Relaxed structures from a DFT study of gaseous AlH(NH2); name: amidohydridoaluminium

They can include metastable forms and fragments. An ion may have rearranged or come apart. Learned potentials proposed many of the starting structures.

The neutral form of AlH(NH2) (1 Al, 3 H and 1 N atoms, doublet), relaxed in ωB97X-D3(BJ):
5
pbc="F F F"
Al 0.815 -0.091 -0.866
H -0.1 -0.392 -2.144
N -0.047 0.117 0.673
H -1.049 0.054 0.773
H 0.381 0.312 1.564

The cation of AlH(NH2) (1 Al, 3 H and 1 N atoms, charge +1, singlet), relaxed in ωB97X-D3(BJ):
5
pbc="F F F"
Al 0.095 -0.148 -0.935
H 0.25 -0.388 -2.451
N -0.076 0.118 0.748
H -0.951 0.084 1.256
H 0.683 0.334 1.382

The anion of AlH(NH2) (1 Al, 3 H and 1 N atoms, charge -1, singlet), relaxed in ωB97X-D3(BJ):
5
pbc="F F F"
Al 0.983 -0.089 -0.923
H -0.356 -0.349 -1.948
N -0.01 0.105 0.631
H -1.016 0.05 0.704
H 0.399 0.283 1.536
